Relaxed surfaces of Mo3Nb3Te8 (R3)

Miller indices refer to the conventional cell with roughly a = 10.3 Å, c = 11.8 Å. A slab's termination, or an adsorbate's site, needn't be the most stable one. Unless it was free, the lattice is the bulk crystal's, which may come from another functional.

A (10-11) slab (12 Mo, 12 Nb and 32 Te atoms), relaxed in RPBE with the first 20 atoms held:
56
Lattice="10.2389 0 0 0 10.5378 0 0 0 27.7011" pbc="T T F"
Te 0.515 1.983 11.046
Te 5.634 7.252 11.046
Te 7.497 3.858 11.9
Te 2.377 9.127 11.9
Nb 10.147 4.634 12.19
Nb 5.028 9.903 12.19
Te 7.773 0 12.251
Te 2.653 5.269 12.251
Te 4.212 1.904 12.971
Te 9.331 7.173 12.971
Te 0.286 3.442 14.73
Te 5.406 8.711 14.73
Te 1.868 0 15.453
Te 6.987 5.269 15.453
Mo 4.513 0.656 15.642
Mo 9.632 5.925 15.642
Te 7.29 1.382 15.734
Te 2.171 6.651 15.734
Te 3.954 3.237 16.695
Te 9.073 8.506 16.695
Te 0.511 3.587 7.291
Te 5.631 8.856 7.291
Te 2.21 0.051 8.075
Te 7.329 5.32 8.075
Te 7.588 1.399 8.384
Te 2.468 6.668 8.384
Mo 4.822 0.654 8.453
Mo 9.941 5.923 8.453
Te 4.257 3.256 9.316
Te 9.376 8.525 9.316
Mo 9.014 3.71 9.53
Mo 3.895 8.979 9.53
Nb 1.611 4.144 9.797
Nb 6.73 9.413 9.797
Mo 3.199 0.918 10.495
Mo 8.318 6.187 10.495
Nb 6.122 1.709 10.746
Nb 1.003 6.978 10.746
Mo 8.703 3.685 16.891
Mo 3.584 8.954 16.891
Nb 1.325 4.163 17.193
Nb 6.444 9.432 17.193
Mo 2.938 0.913 17.802
Mo 8.057 6.181 17.802
Nb 5.816 1.75 18.118
Nb 0.697 7.019 18.118
Te 0.252 1.981 18.517
Te 5.372 7.25 18.517
Te 7.304 3.852 19.299
Te 2.185 9.121 19.299
Nb 9.991 4.723 19.392
Nb 4.872 9.992 19.392
Te 2.436 5.257 19.593
Te 7.555 10.526 19.593
Te 3.866 1.9 20.248
Te 8.986 7.169 20.248

A (10-11) slab (12 Mo, 12 Nb and 32 Te atoms), relaxed in RPBE with the first 28 atoms held:
56
Lattice="10.2389 0 0 0 10.5378 0 0 0 27.7011" pbc="T T F"
Te 3.866 1.9 6.203
Te 8.986 7.169 6.203
Te 2.436 5.257 6.858
Te 7.555 10.526 6.858
Nb 9.991 4.723 7.06
Nb 4.872 9.992 7.06
Te 7.304 3.852 7.152
Te 2.185 9.121 7.152
Te 0.252 1.981 7.935
Te 5.372 7.25 7.935
Nb 5.816 1.75 8.333
Nb 0.697 7.019 8.333
Mo 2.938 0.913 8.649
Mo 8.057 6.181 8.649
Nb 1.325 4.163 9.258
Nb 6.444 9.432 9.258
Mo 8.703 3.685 9.56
Mo 3.584 8.954 9.56
Te 3.954 3.237 9.756
Te 9.073 8.506 9.756
Te 7.29 1.382 10.718
Te 2.171 6.651 10.718
Mo 4.513 0.656 10.809
Mo 9.632 5.925 10.809
Te 1.868 0 10.998
Te 6.987 5.269 10.998
Te 0.286 3.442 11.721
Te 5.406 8.711 11.721
Te 4.174 1.838 13.503
Te 9.293 7.107 13.503
Nb 10.177 4.555 14.294
Te 2.653 5.184 14.277
Nb 5.058 9.824 14.294
Te 7.772 10.453 14.277
Te 7.503 3.798 14.554
Te 2.383 9.067 14.554
Te 0.461 1.857 15.35
Te 5.58 7.126 15.35
Nb 6.085 1.656 15.697
Nb 0.965 6.924 15.697
Mo 3.172 0.84 15.97
Mo 8.291 6.109 15.97
Nb 1.555 3.993 16.661
Nb 6.675 9.262 16.661
Mo 8.977 3.602 16.927
Mo 3.857 8.871 16.927
Te 4.221 3.159 17.185
Te 9.34 8.428 17.185
Mo 4.797 0.546 17.995
Mo 9.916 5.814 17.995
Te 7.546 1.289 18.054
Te 2.427 6.558 18.054
Te 7.305 5.226 18.385
Te 2.185 10.495 18.385
Te 0.457 3.477 19.173
Te 5.576 8.746 19.173

A (10-11) slab with H added as an adsorbate (1 H, 12 Mo, 12 Nb and 32 Te atoms), relaxed in RPBE with the first 28 atoms held:
57
Lattice="10.2389 0 0 0 10.5378 0 0 0 27.7011" pbc="T T F"
Te 3.866 1.9 6.203
Te 8.986 7.169 6.203
Te 2.436 5.257 6.858
Te 7.555 10.526 6.858
Nb 9.991 4.723 7.06
Nb 4.872 9.992 7.06
Te 7.304 3.852 7.152
Te 2.185 9.121 7.152
Te 0.252 1.981 7.935
Te 5.372 7.25 7.935
Nb 5.816 1.75 8.333
Nb 0.697 7.019 8.333
Mo 2.938 0.913 8.649
Mo 8.057 6.181 8.649
Nb 1.325 4.163 9.258
Nb 6.444 9.432 9.258
Mo 8.703 3.685 9.56
Mo 3.584 8.954 9.56
Te 3.954 3.237 9.756
Te 9.073 8.506 9.756
Te 7.29 1.382 10.718
Te 2.171 6.651 10.718
Mo 4.513 0.656 10.809
Mo 9.632 5.925 10.809
Te 1.868 0 10.998
Te 6.987 5.269 10.998
Te 0.286 3.442 11.721
Te 5.406 8.711 11.721
Te 4.198 1.727 13.526
Te 9.389 7.069 13.479
Te 2.776 5.025 14.23
Te 7.913 10.311 14.202
Te 7.479 3.817 14.412
Nb 10.222 4.458 14.489
Te 2.367 9.163 14.455
Nb 5.156 9.684 14.482
Te 0.391 1.709 15.192
Te 5.61 6.933 15.255
Nb 6.201 1.552 15.518
Nb 1.161 6.854 15.513
Mo 8.282 6.095 15.821
Mo 3.026 0.956 15.977
Nb 1.901 3.642 16.511
Nb 6.984 8.978 16.477
Mo 8.936 3.304 16.72
Mo 3.883 8.571 16.712
Te 4.554 2.992 17.239
Te 9.581 8.24 17.153
H 2.128 1.834 17.262
Mo 5.006 0.266 17.647
Mo 10.103 5.564 17.603
Te 7.695 0.984 17.874
Te 2.577 6.245 17.873
Te 7.463 5.032 18.234
Te 2.398 10.182 18.311
Te 0.48 3.231 18.897
Te 5.683 8.458 18.905

A (10-11) slab with H added as an adsorbate (1 H, 12 Mo, 12 Nb and 32 Te atoms), relaxed in RPBE with the first 28 atoms held:
57
Lattice="10.2389 0 0 0 10.5378 0 0 0 27.7011" pbc="T T F"
Te 3.866 1.9 6.203
Te 8.986 7.169 6.203
Te 2.436 5.257 6.858
Te 7.555 10.526 6.858
Nb 9.991 4.723 7.06
Nb 4.872 9.992 7.06
Te 7.304 3.852 7.152
Te 2.185 9.121 7.152
Te 0.252 1.981 7.935
Te 5.372 7.25 7.935
Nb 5.816 1.75 8.333
Nb 0.697 7.019 8.333
Mo 2.938 0.913 8.649
Mo 8.057 6.181 8.649
Nb 1.325 4.163 9.258
Nb 6.444 9.432 9.258
Mo 8.703 3.685 9.56
Mo 3.584 8.954 9.56
Te 3.954 3.237 9.756
Te 9.073 8.506 9.756
Te 7.29 1.382 10.718
Te 2.171 6.651 10.718
Mo 4.513 0.656 10.809
Mo 9.632 5.925 10.809
Te 1.868 0 10.998
Te 6.987 5.269 10.998
Te 0.286 3.442 11.721
Te 5.406 8.711 11.721
Te 4.291 1.762 13.493
Te 9.351 7.052 13.485
Te 2.747 5.069 14.207
Te 7.834 10.312 14.201
Te 7.474 3.813 14.415
Te 2.336 9.132 14.406
Nb 5.079 9.697 14.438
Nb 10.221 4.453 14.498
Te 0.443 1.695 15.323
Te 5.567 6.976 15.283
Nb 1.134 6.882 15.517
Nb 6.311 1.59 15.638
Mo 8.245 6.089 15.836
Mo 3.145 0.848 15.857
Nb 1.806 3.752 16.501
Nb 6.922 9.002 16.522
Mo 3.776 8.599 16.724
Mo 8.852 3.295 16.752
Te 4.419 3.047 17.054
Te 9.525 8.271 17.124
Mo 10.057 5.598 17.61
Mo 4.873 0.397 17.751
Te 2.522 6.313 17.899
Te 7.643 1.019 17.997
Te 2.229 10.26 18.196
Te 7.444 5.054 18.281
Te 0.467 3.27 18.908
Te 5.579 8.548 18.91
H 4.68 1.082 19.332

A (10-11) slab with S added as an adsorbate (12 Mo, 12 Nb, 1 S and 32 Te atoms), relaxed in RPBE with the first 28 atoms held:
57
Lattice="10.2389 0 0 0 10.5378 0 0 0 27.7011" pbc="T T F"
Te 0.511 3.587 6.041
Te 5.631 8.856 6.041
Te 2.21 0.051 6.825
Te 7.329 5.32 6.825
Te 7.588 1.399 7.134
Te 2.468 6.668 7.134
Mo 4.822 0.654 7.203
Mo 9.941 5.923 7.203
Te 4.257 3.256 8.066
Te 9.376 8.525 8.066
Mo 9.014 3.71 8.28
Mo 3.895 8.979 8.28
Nb 1.611 4.144 8.547
Nb 6.73 9.413 8.547
Mo 3.199 0.918 9.245
Mo 8.318 6.187 9.245
Nb 6.122 1.709 9.496
Nb 1.003 6.978 9.496
Te 0.515 1.983 9.796
Te 5.634 7.252 9.796
Te 7.497 3.858 10.65
Te 2.377 9.127 10.65
Nb 10.147 4.634 10.94
Nb 5.028 9.903 10.94
Te 7.773 0 11.001
Te 2.653 5.269 11.001
Te 4.212 1.904 11.721
Te 9.331 7.173 11.721
Te 0.313 3.5 13.504
Te 5.393 8.735 13.485
Te 1.814 0.007 14.231
Te 6.969 5.328 14.209
Mo 9.633 5.984 14.337
Mo 4.465 0.671 14.395
Te 2.169 6.649 14.524
Te 7.206 1.461 14.604
Te 9.022 8.528 15.343
Te 3.925 3.225 15.419
Mo 8.769 3.866 15.72
Mo 3.583 9.014 15.657
Nb 6.446 9.445 15.941
Nb 1.341 4.205 15.998
Mo 2.86 0.908 16.599
Mo 7.961 6.243 16.584
Nb 0.453 6.815 16.782
Nb 5.686 1.632 16.971
Te 0.108 2.04 17.252
Te 5.301 7.33 17.315
Te 1.956 9.064 17.936
Te 7.125 3.939 18.015
Nb 4.567 10.02 18.245
Te 2.181 5.245 18.429
Te 7.364 10.465 18.427
Nb 9.78 4.395 18.896
Te 3.776 1.953 19.102
Te 8.927 7.03 19.086
S 9.927 3.621 20.919

A (10-11) slab with S added as an adsorbate (12 Mo, 12 Nb, 1 S and 32 Te atoms), relaxed in RPBE with the first 28 atoms held:
57
Lattice="10.2389 0 0 0 10.5378 0 0 0 27.7011" pbc="T T F"
Te 0.511 3.587 6.041
Te 5.631 8.856 6.041
Te 2.21 0.051 6.825
Te 7.329 5.32 6.825
Te 7.588 1.399 7.134
Te 2.468 6.668 7.134
Mo 4.822 0.654 7.203
Mo 9.941 5.923 7.203
Te 4.257 3.256 8.066
Te 9.376 8.525 8.066
Mo 9.014 3.71 8.28
Mo 3.895 8.979 8.28
Nb 1.611 4.144 8.547
Nb 6.73 9.413 8.547
Mo 3.199 0.918 9.245
Mo 8.318 6.187 9.245
Nb 6.122 1.709 9.496
Nb 1.003 6.978 9.496
Te 0.515 1.983 9.796
Te 5.634 7.252 9.796
Te 7.497 3.858 10.65
Te 2.377 9.127 10.65
Nb 10.147 4.634 10.94
Nb 5.028 9.903 10.94
Te 7.773 0 11.001
Te 2.653 5.269 11.001
Te 4.212 1.904 11.721
Te 9.331 7.173 11.721
Te 0.268 3.487 13.503
Te 5.375 8.702 13.492
Te 1.871 0.003 14.205
Te 6.973 5.317 14.211
Mo 4.517 0.678 14.368
Mo 9.603 5.979 14.375
Te 7.275 1.483 14.488
Te 2.087 6.724 14.633
Te 3.969 3.304 15.357
Te 9.046 8.569 15.38
Mo 8.681 3.743 15.667
Mo 3.629 9.047 15.7
Nb 6.406 9.649 15.915
Nb 1.304 4.19 15.983
Mo 2.974 0.95 16.527
Mo 8.052 6.239 16.559
Nb 5.789 1.774 16.843
Nb 0.573 7.022 16.995
Te 5.328 7.372 17.227
Te 0.22 2.003 17.272
Te 7.253 3.891 18.048
Te 2.075 9.251 18.031
Nb 9.967 4.746 18.178
Te 7.386 0.031 18.394
Te 2.428 5.295 18.36
Nb 4.735 9.721 18.815
Te 3.88 1.863 18.981
Te 8.901 7.182 19.065
S 4.839 9.021 20.869

A (10-11) slab (12 Mo, 12 Nb and 32 Te atoms), relaxed in RPBE with the first 28 atoms held:
56
Lattice="10.2389 0 0 0 10.5378 0 0 0 27.7011" pbc="T T F"
Te 0.511 3.587 6.041
Te 5.631 8.856 6.041
Te 2.21 0.051 6.825
Te 7.329 5.32 6.825
Te 7.588 1.399 7.134
Te 2.468 6.668 7.134
Mo 4.822 0.654 7.203
Mo 9.941 5.923 7.203
Te 4.257 3.256 8.066
Te 9.376 8.525 8.066
Mo 9.014 3.71 8.28
Mo 3.895 8.979 8.28
Nb 1.611 4.144 8.547
Nb 6.73 9.413 8.547
Mo 3.199 0.918 9.245
Mo 8.318 6.187 9.245
Nb 6.122 1.709 9.496
Nb 1.003 6.978 9.496
Te 0.515 1.983 9.796
Te 5.634 7.252 9.796
Te 7.497 3.858 10.65
Te 2.377 9.127 10.65
Nb 10.147 4.634 10.94
Nb 5.028 9.903 10.94
Te 7.773 0 11.001
Te 2.653 5.269 11.001
Te 4.212 1.904 11.721
Te 9.331 7.173 11.721
Te 0.252 3.493 13.507
Te 5.372 8.763 13.508
Te 1.868 0.065 14.199
Te 6.986 5.334 14.201
Mo 4.503 0.735 14.358
Mo 9.619 6.004 14.361
Te 7.232 1.498 14.581
Te 2.112 6.764 14.586
Te 3.961 3.339 15.345
Te 9.083 8.607 15.35
Mo 8.69 3.784 15.671
Mo 3.568 9.055 15.673
Nb 1.309 4.258 15.962
Nb 6.436 9.534 15.959
Mo 2.938 1.02 16.541
Mo 8.056 6.289 16.541
Nb 5.744 1.86 16.94
Nb 0.632 7.13 16.941
Te 0.246 2.081 17.289
Te 5.37 7.354 17.285
Te 7.289 3.968 18.071
Te 2.174 9.237 18.076
Nb 9.981 4.837 18.163
Nb 4.865 10.107 18.163
Te 7.558 0.086 18.342
Te 2.436 5.356 18.343
Te 3.805 2.013 19.009
Te 8.928 7.289 19.003
